Relaxed structures: amorphous As10Te50Se40

A learned potential made each cell by melting and quenching, and DFT then relaxed it at 0 K.

A cell of the glass, with its volume free (10 As, 40 Se and 50 Te atoms), relaxed in r2SCAN+rVV10:
100
Lattice="14.8568 0 0 0 14.8568 0 0 0 14.8568" pbc="T T T"
As 10.087 0.578 0.021
Te 12.09 9.607 0.139
Te 2.818 6.966 0.228
Se 6.812 7.163 0.669
Se 2.429 4.428 0.824
Se 11.903 6.016 0.817
Se 8.136 1.686 0.891
Te 13.688 2.468 0.925
As 8.3 9.134 0.862
Te 0.218 11.123 0.924
Te 4.962 4.222 0.968
Se 3.329 0.908 1.158
As 13.396 7.742 1.564
As 11.582 12.507 1.8
Te 4.395 10.077 1.876
Se 13.937 13.02 2.144
Se 10.83 14.829 2.215
Se 6.174 13.518 2.271
As 12.449 4.307 2.441
Se 9.496 8.468 2.856
Se 4.186 12.411 2.878
Se 2.114 0.27 3.043
Te 8.457 12.371 3.457
Te 0.727 2.458 3.616
Se 14.255 5.374 3.597
Te 1.492 9.151 3.576
Te 5.563 1.203 3.736
Te 9.873 2.677 3.697
Se 11.213 11.844 4.035
Te 7.3 8.132 4.122
Te 3.461 7.233 4.273
Se 13.412 1.318 4.358
Te 9.403 5.316 4.508
Se 5.889 5.017 4.551
Se 4.255 3.367 4.673
Te 12.6 7.185 4.814
Te 7.878 1.496 5.203
Te 6.828 10.688 5.151
Te 14.655 8.802 5.715
Se 1.109 13.581 5.762
Te 2.598 11.443 6.156
Se 5.827 13.557 6.243
Te 4.473 8.695 6.357
Te 13.571 12.914 6.474
Te 10.581 9.19 6.593
Te 1.734 2.073 6.745
Se 12.676 4.019 6.676
As 13.351 1.751 6.773
Te 8.421 12.945 6.77
Te 10.823 0.684 6.931
Te 1.768 4.847 7.009
Se 8.919 4.981 6.963
As 6.447 5.291 6.976
Se 10.856 11.536 7.538
Se 5.576 3.244 7.846
Te 4.521 12.217 8.056
Se 12.014 7.966 8.314
Te 14.299 4.971 8.514
As 7.725 2.362 8.793
Te 7.356 8.746 8.848
Te 1.703 8.873 8.772
Se 13.589 13.67 8.941
Se 14.425 10.318 9.162
Te 2.38 1.087 9.268
Te 10.691 1.397 9.541
Te 8.191 13.125 9.585
Te 0.945 12.409 9.744
Se 8.934 7.034 9.949
Te 6.436 0.343 9.965
Te 4.702 6.771 9.984
Se 2.994 10.452 10.225
As 10.792 8.509 10.336
Te 11.424 4.354 10.369
Te 14.799 1.303 10.545
Se 7.471 3.899 10.648
Te 0.955 6.2 11.096
Se 3.269 5.038 11.17
Te 6.605 10.067 11.172
Te 12.179 6.775 11.716
Se 4.71 12.711 11.736
Se 11.29 13.397 11.69
As 9.422 3.345 11.959
Se 4.852 8.32 12.081
Te 3.39 0.033 12.41
Se 0.967 2.437 12.619
Te 9.94 11.551 12.811
Te 0.197 11.971 12.992
Te 7.277 6.592 13.096
Te 14.651 4.661 13.194
Te 13.221 13.992 13.282
Se 5.656 3.418 13.516
Se 9.264 4.954 13.68
Te 5.73 11.711 13.881
Te 6.365 0.986 14
Se 9.942 8.369 14.112
Se 11.657 2.4 14.188
Se 8.163 12.771 14.213
Te 0.272 7.712 14.335
Se 3.279 10.118 14.466
Se 2.171 14.211 14.505

A cell of the glass, with its volume free (10 As, 40 Se and 50 Te atoms), relaxed in r2SCAN+rVV10:
100
Lattice="14.8228 0 0 0 14.8228 0 0 0 14.8228" pbc="T T T"
Se 7.567 8.317 0.089
Te 9.017 3.781 0.349
Te 6.428 5.936 0.321
Te 12.332 12.738 0.433
Se 4.947 3.375 0.942
Se 13.141 5.363 0.943
As 14.513 9.938 1.041
Te 4.455 11.918 1.124
Te 3.007 0.943 1.308
Se 7.106 11.943 1.254
Se 11.166 10.257 1.538
Se 0.773 14.535 1.67
Se 1.685 8.755 1.878
Te 7.091 14.413 2.022
Te 0.446 5.623 2.256
Te 4.606 6.347 2.446
Se 11.491 14.005 2.607
Se 5.082 8.749 2.943
Se 12.983 9.691 2.948
Te 10.437 4.062 3.114
As 8.885 9.467 3.119
Te 6.041 2.686 3.251
Se 0.073 3.387 3.527
Se 10.292 7.496 3.561
Te 3.244 3.037 3.67
As 8.506 5.904 3.754
Te 13.673 13.304 3.798
Se 1.906 12.21 3.958
Te 1.024 8.32 4.303
Te 9.408 1.899 4.516
Te 3.844 13.815 4.662
Se 9.787 10.985 4.759
Te 6.841 8.615 4.892
Se 14.248 0.616 5.019
Te 5.579 11.506 5.092
Te 7.825 13.192 5.281
Se 12.824 5.797 5.677
Te 2.38 10.356 5.703
Se 6.247 0.469 5.921
Se 2.7 2.16 6.049
Te 14.785 4.093 6.001
Se 8.216 5.423 6.11
Te 12.844 11.74 6.195
Te 10.078 3.696 6.62
Te 12.093 0.603 6.721
Se 13.477 7.773 6.708
Se 4.061 5.829 6.818
Te 9.425 9.167 6.798
Te 4.45 3.421 7.525
Te 14.726 12.647 7.84
Se 3.45 13.089 7.756
As 2.129 6.433 8.147
Se 9.77 0.005 8.297
Te 5.338 14.814 8.278
Se 13.668 0.104 8.649
Te 10.224 11.163 8.642
Se 2.758 8.715 8.699
Se 8.816 7.349 8.923
As 12.365 7.803 8.931
As 9.696 2.162 9.056
Te 11.144 5.486 9.183
Se 6.922 4.425 9.489
Se 7.359 2.126 9.598
Te 5.198 8.918 9.606
Te 13.645 4.06 9.768
Te 7.761 11.632 9.777
Te 1.883 1.304 10.102
Se 2.6 5.207 10.224
Te 3.26 12.097 10.176
Se 14.13 7.485 10.546
Te 14.298 10.054 10.62
As 9.705 8.63 10.751
Se 11.945 12.507 10.766
Se 12.449 2.181 11.041
Te 1.104 13.71 11.072
Se 7.588 9.671 11.512
As 2.31 7.199 11.621
Te 4.199 1.449 11.659
Se 4.713 7.707 11.86
Te 6.423 4.984 12.083
As 11.106 14.299 12.096
Se 9.899 6.711 12.224
Te 7.347 13.73 12.235
Se 8.038 3.093 12.738
Te 12.467 10.5 12.699
As 11.604 3.662 12.778
Te 2.3 10.38 12.798
Te 3.184 3.876 13.191
Te 14.045 4.696 13.401
Se 13.048 14.613 13.527
Te 9.584 12.932 13.791
Te 3.784 14 13.822
Se 2.277 6.395 13.857
Te 4.741 9.837 14.038
Te 6.477 0.736 14.235
Se 13.676 8.51 14.171
Te 1.04 2.545 14.45
Te 10.072 7.991 14.417
Se 10.972 2.139 14.502
Te 1.463 12.349 14.727

A cell of the glass, with its volume free (10 As, 40 Se and 50 Te atoms), relaxed in r2SCAN+rVV10:
100
Lattice="14.9282 0 0 0 14.9282 0 0 0 14.9282" pbc="T T T"
Te 8.582 13.86 0.048
Se 12.758 1.485 0.538
Se 4.157 14.412 0.814
Se 12.96 12.722 0.899
Te 11.087 4.961 1.368
Te 14.094 7.169 1.407
As 2.522 1.112 1.545
Te 5.296 11.087 1.549
Se 4.933 6.642 1.576
Te 10.992 14.776 1.571
As 2.999 12.483 1.691
Te 10.25 10.765 1.812
Se 0.709 14.494 1.954
Se 9.406 1.855 2.279
Se 9.5 6.727 2.429
Se 14.104 4.806 2.535
Te 1.401 8.36 2.539
Se 4.907 4.545 2.583
Te 1.658 4.398 3.037
Se 6.699 14.502 3.351
Se 11.867 9.82 3.525
Se 7.094 4.694 3.686
Se 4.016 9.92 3.818
Te 13.981 11.424 3.775
Te 7.63 12.116 3.847
Se 3.345 1.371 3.862
Te 5.315 7.772 3.999
Se 7.619 8.7 4.084
As 11.001 6.577 4.335
Se 10.704 4.179 4.357
Te 8.498 1.035 4.518
Te 3.943 13.934 4.545
Te 0.207 9.211 4.932
Te 0.152 0.654 5.242
Te 1.88 5.929 5.352
Se 1.415 13.351 5.371
Te 12.481 14.061 5.516
Te 12.909 3.364 5.641
Te 9.612 12.956 5.724
Te 6.428 3.517 5.819
Te 9.765 10.076 6.18
Te 9.236 7.034 6.276
Te 11.354 1.366 6.932
Te 13.195 6.688 7.007
Te 5.35 5.659 7.308
Te 3.878 0.643 7.431
Te 2.599 4.073 7.35
Se 7.474 10.118 7.377
Te 0.25 2.286 7.559
Se 13.212 9.198 7.638
Se 7.166 0.284 7.744
As 5.469 13.473 7.822
Se 3.839 10.38 7.893
Se 10.951 5.981 8.002
Se 0.652 11.778 8.318
Te 2.281 8.297 8.5
Te 9.299 14.083 8.651
Te 7.692 4.696 8.88
Se 11.936 12.048 8.949
As 13.908 13.376 9.034
As 0.023 9.653 9.343
Te 0.47 5.735 9.522
Se 9.965 2.993 9.623
Te 3.522 1.954 9.87
Te 7.957 10.382 9.863
As 4.485 10.735 10.171
Se 5.387 13.049 10.167
Se 9.282 8.285 10.377
Se 12.927 2.297 10.598
Te 9.035 0.984 10.922
Te 5.974 2.634 10.946
Se 13.581 7.056 10.876
Te 7.731 6.359 11.112
Te 0.365 1.222 11.24
Se 2.297 11.233 11.212
Te 12.468 10.92 11.306
Te 2.309 5.163 11.617
Te 14.098 13.23 11.714
Se 11.278 14.846 11.857
Se 12.749 3.786 12.439
As 10.438 4.389 12.397
Te 0.259 8.181 12.521
Te 4.717 7.477 12.644
Se 5.653 1.047 12.94
Te 10.124 12.778 12.89
Se 7.717 10.307 13.265
As 3.399 10.92 13.316
Te 0.963 2.047 13.757
Se 9.355 2.691 13.863
Te 0.733 5.849 13.945
Te 6.29 12.388 13.914
Se 11.035 6.152 13.991
Se 6.737 8.349 14.113
Se 2.963 8.649 14.111
Te 7.474 4.376 14.383
Te 13.493 10.601 14.396
Se 1.676 11.924 14.599
Se 11.099 9.556 14.669
Te 5.28 2.738 14.834
As 14.376 14.785 14.78

A cell of the glass, with its volume free (10 As, 40 Se and 50 Te atoms), relaxed in r2SCAN+rVV10:
100
Lattice="14.9567 0 0 0 14.9567 0 0 0 14.9567" pbc="T T T"
Te 5.865 8.927 0.051
Se 2.477 6.069 0.225
Se 11.704 0.246 0.447
As 0.135 6.41 0.581
Te 8.379 7.131 0.615
Se 11.718 5.914 0.908
As 9.425 14.416 0.884
Te 11.383 3.375 1.244
Te 4.693 14.303 1.344
Se 0.598 2.893 1.462
Se 0.444 14.418 1.619
Te 0.294 11.891 1.732
Se 12.695 11.634 1.952
Te 6.763 5.366 2.267
Se 9.521 10.145 2.531
Te 6.448 1.072 2.602
Te 6.873 11.116 2.76
Te 4.081 8.328 2.87
Se 0.169 6.699 3.009
Te 12.439 7.14 3.013
Te 8.859 3.732 3.08
Te 4.14 12.274 3.095
As 14.273 3.574 3.372
Te 4.841 3.225 3.585
Te 2.968 5.984 3.72
Se 12.205 13.047 3.785
Se 13.293 1.419 3.912
As 0.141 14.791 4.007
Se 2.084 1.32 4.171
Te 8.174 12.908 4.561
Se 1.169 3.344 4.929
Te 10.232 9.412 4.855
Te 6.053 8.799 4.972
Te 8.585 7.222 5.079
Te 10.942 5.072 5.198
Se 10.054 0.652 5.42
Se 6.204 14.205 5.411
Se 14.71 8.278 5.99
Te 12.506 11.712 5.963
Se 5.318 3.114 6.144
Te 1.435 10.165 6.083
As 8.373 2.267 6.204
Se 5.434 6.649 6.315
Se 13.116 5.39 6.615
Te 2.956 7.256 6.603
Se 14.849 12.195 6.818
Te 12.144 1.092 6.856
Te 5.37 12.315 7.058
Se 9.661 3.978 7.269
Se 3.616 2.204 7.551
Se 0.197 1.705 7.665
Se 11.564 9.11 8.136
Se 7.446 1.293 8.265
Te 13.398 7.462 8.291
Te 7.147 9.826 8.327
Te 9.238 11.689 8.294
Te 3.268 13.405 8.396
Te 8.522 7.428 8.637
Te 3.606 9.133 8.687
Se 0.364 3.766 8.753
Te 11.213 14.91 9.24
Te 2.942 3.861 9.331
Te 0.03 14.546 9.376
Te 9.24 1.681 10.05
Se 4.268 0.158 10.057
Se 11.825 5.639 10.132
Te 7.306 4.621 10.183
Te 0.644 11.609 10.285
Se 4.617 7.582 10.465
Te 12.618 11.829 10.501
Te 13.293 3.083 10.822
Se 1.009 8.17 11.045
Te 9.718 11.632 10.996
Se 8.962 7.837 11.113
Se 0.226 5.984 11.453
Te 5.962 2.688 11.679
Se 7.252 13.267 11.707
Te 14.804 0.858 11.833
Se 12.469 8.625 12.049
As 7.33 6.407 12.14
As 12.765 6.249 12.208
As 3.076 8.018 12.274
Te 3.567 10.644 12.315
Te 4.844 14.18 12.328
Se 11.214 2.828 12.539
Te 0.819 11.852 13.007
Te 12.984 12.733 13.029
As 10.748 0.538 13.122
Se 7.267 10.025 13.099
Te 2.253 4.299 13.321
Se 8.923 5.409 13.713
As 7.237 12.268 13.944
Se 8.596 0.992 14.165
Te 6.171 3.772 14.265
Te 12.686 9.071 14.55
Se 9.57 12.324 14.548
Te 13.725 2.995 14.579
Te 3.758 2.53 14.883
Se 0.214 8.771 14.914
Se 3.926 10.837 14.855

A cell of the glass, with its volume free (10 As, 40 Se and 50 Te atoms), relaxed in r2SCAN+rVV10:
100
Lattice="14.8961 0 0 0 14.8961 0 0 0 14.8961" pbc="T T T"
Se 12.172 6.158 0.074
Te 7.096 1.654 0.345
Te 11.194 2.127 0.428
Se 4.846 11.142 0.381
Te 0.906 9.998 0.654
Te 4.434 13.851 0.905
Te 13.768 4.317 0.955
Se 13.755 13.185 1.068
Te 0.847 1.579 1.199
As 8.694 5.053 1.191
Se 9.959 8.405 1.152
Te 7.579 9.526 1.165
Te 3.536 2.076 1.34
Te 11.69 10.106 1.772
Te 5.054 6.262 1.947
Te 3.446 9.83 1.955
Te 0.806 5.816 2.274
Se 9.902 3.395 2.415
Te 8.249 12.553 2.364
Se 12.485 1.338 2.55
Se 6.768 4.388 2.488
Se 12.034 13.965 2.508
Te 2.834 13.534 3.101
Te 6.608 8.591 3.609
Se 8.703 14.835 3.633
Se 3.561 6.228 4.048
Se 10.525 6.577 4.289
Se 14.59 8.502 4.43
Se 13.933 11.747 4.542
Te 4.984 2.247 4.598
Te 14.789 5.974 4.897
Te 1.274 1.593 5.096
Se 10.168 9.857 5.12
Te 4.64 13.972 5.153
Te 10.864 4.236 5.277
Te 7.666 10.443 5.448
As 0.828 12.859 5.546
Se 13.975 2.589 5.589
As 9.174 13.672 5.673
Se 4.408 7.519 5.848
Te 2.281 10.597 5.902
Se 7.239 5.275 6.143
Se 10.97 0.277 6.349
As 10.015 7.767 6.325
Te 7.102 2.664 6.361
Te 13.44 9.71 6.408
Se 4.566 11.518 6.425
Te 2.961 3.35 6.598
Se 7.337 14.529 7.002
As 5.204 5.696 7.28
Se 12.178 7.607 7.475
Se 14.382 13.288 7.584
Te 11.25 4.77 8.014
Se 13.632 1.992 8.081
Se 11.268 11.662 8.055
Te 3.905 0.865 8.297
Se 0.353 0.395 8.498
Te 0.721 4.518 8.459
Se 9.315 3.158 8.625
Te 1.723 7.13 8.615
Te 10.815 0.432 8.937
Se 5.646 7.29 9.063
Te 7.216 10.565 9.13
Te 9.853 9.8 9.17
Te 1.506 11.263 9.258
Te 8.445 13.781 9.33
Se 6.028 3.402 9.8
Se 3.564 9.975 9.786
As 12.03 13.015 9.946
As 3.824 2.55 10.333
Te 4.442 13.711 10.291
Te 8.907 6.667 10.432
Te 14.617 8.076 10.368
Te 3.821 6.112 10.54
Se 1.935 13.307 10.805
As 9.191 3.307 11.131
Se 10.208 12.791 11.415
Se 10.712 5.144 11.461
Te 13.134 2.216 11.649
Se 14.14 5.862 11.626
Se 5.963 4.781 11.736
Te 6.663 11.285 11.846
Se 10.484 1.459 11.85
Se 4.48 0.913 12.047
Se 0.987 2.045 11.965
Te 3.387 8.711 12.318
Se 7.758 7.529 12.543
Te 12.032 8.822 12.473
Te 8.764 9.87 12.9
Te 2.01 4.738 13.113
Te 1.72 10.918 13.171
Te 7.386 14.433 13.489
Te 13.156 0.077 13.669
As 0.9 0.4 13.715
As 13.804 7.275 13.652
Te 4.457 3.377 13.788
Se 8.363 3.657 14.116
Te 12.67 11.013 14.176
Se 2.69 6.987 14.261
Te 9.437 13.119 14.851

A cell of the glass, with its volume free (10 As, 40 Se and 50 Te atoms), relaxed in r2SCAN+rVV10:
100
Lattice="14.8915 0 0 0 14.8915 0 0 0 14.8915" pbc="T T T"
Se 9.188 5.855 0.269
Te 13.181 7.528 0.332
Te 1.09 0.736 0.422
Te 6.43 10.691 0.805
Te 10.699 3.96 0.934
Se 4.824 7.21 1.211
Te 13.423 12.264 1.301
Te 10.683 12.65 1.369
Se 14.175 3.348 1.472
Te 5.917 4.929 1.503
Te 4.336 1.012 1.565
Te 6.876 13.366 1.68
Se 1.072 6.499 2.203
Te 9.628 8.578 2.341
Se 2.729 12.276 2.267
Te 6.98 1.477 2.488
Te 3.274 3.474 2.487
Se 12.379 6.531 2.649
Te 14.57 14.476 2.626
As 3.652 10.186 3.09
As 14.242 5.079 3.173
Se 10.49 1.047 3.363
Se 6.064 10.6 3.358
Te 9.941 11.109 3.559
Te 14.211 9.483 3.981
Te 1.368 2.112 4.206
Se 1.548 7.589 4.24
Se 9.595 5.778 4.33
Te 7.021 5.737 4.362
Se 11.827 2.586 4.546
Te 3.748 5.785 4.509
Se 6.761 0.435 4.809
As 0.789 11.624 4.872
Se 12.575 13.404 5.084
Te 10.145 14.19 5.271
Se 2.984 10.71 5.358
Se 3.034 0.661 5.561
Te 5.096 2.108 5.895
Te 10.291 3.979 6.028
Se 12.476 6.545 6.234
Se 5.008 8.493 6.313
Te 13.666 0.483 6.39
Te 13.09 9.003 6.463
Te 9.115 9.273 6.603
Te 3.182 4.574 6.874
Te 0.133 5.378 6.907
Te 7.14 7.216 6.913
Se 0.128 11.649 7.206
Se 6.821 11.161 7.347
Se 10.369 11.822 7.323
Se 0.804 13.904 7.292
Se 5.063 12.91 7.75
Se 14.299 3.247 7.97
Te 3.123 7.677 8.061
Se 6.943 4.241 8.379
Te 10.515 6.793 8.617
As 8.465 12.289 8.643
Te 6.781 1.762 9.037
Te 0.31 7.408 9.14
Se 3.258 10.038 9.319
As 12.606 13.064 9.252
Se 10.351 2.848 9.363
Te 3.539 2.347 9.796
Se 3.157 14.625 9.821
As 5.446 13.921 9.866
As 12.246 1.402 10.002
Te 5.18 5.275 10.01
Se 11.491 4.844 10.089
Te 6.946 8.761 10.34
Se 12.408 10.887 10.294
Se 10.852 14.378 10.322
Se 8.837 10.508 10.395
Te 0.885 2.94 10.511
Se 14.509 13.806 10.579
Te 1.235 9.968 10.841
Te 8.795 6.822 10.907
Te 8.198 2.035 11.523
Te 14.452 6.028 11.5
Se 5.276 12.134 11.55
Se 12.704 2.187 12.297
Se 13.437 8.275 12.319
Te 6.163 4.293 12.487
Te 7.657 12.286 12.453
Te 11.885 11.389 12.71
Se 4.25 9.256 12.886
Se 3.941 5.633 13.006
As 1.951 8.572 13.059
Te 13.978 13.242 13.073
Te 2.047 2.938 13.154
Te 5.984 1.543 13.273
Te 10.9 7.147 13.574
Te 2.647 13.904 13.685
As 5.459 7.381 13.752
Te 11.662 0.608 13.961
Se 7.611 14.258 14.242
Te 0.197 4.748 14.315
Se 9.535 2.043 14.574
Te 8.937 9.279 14.674
Se 1.1 10.115 14.7
As 3.043 11.585 14.882
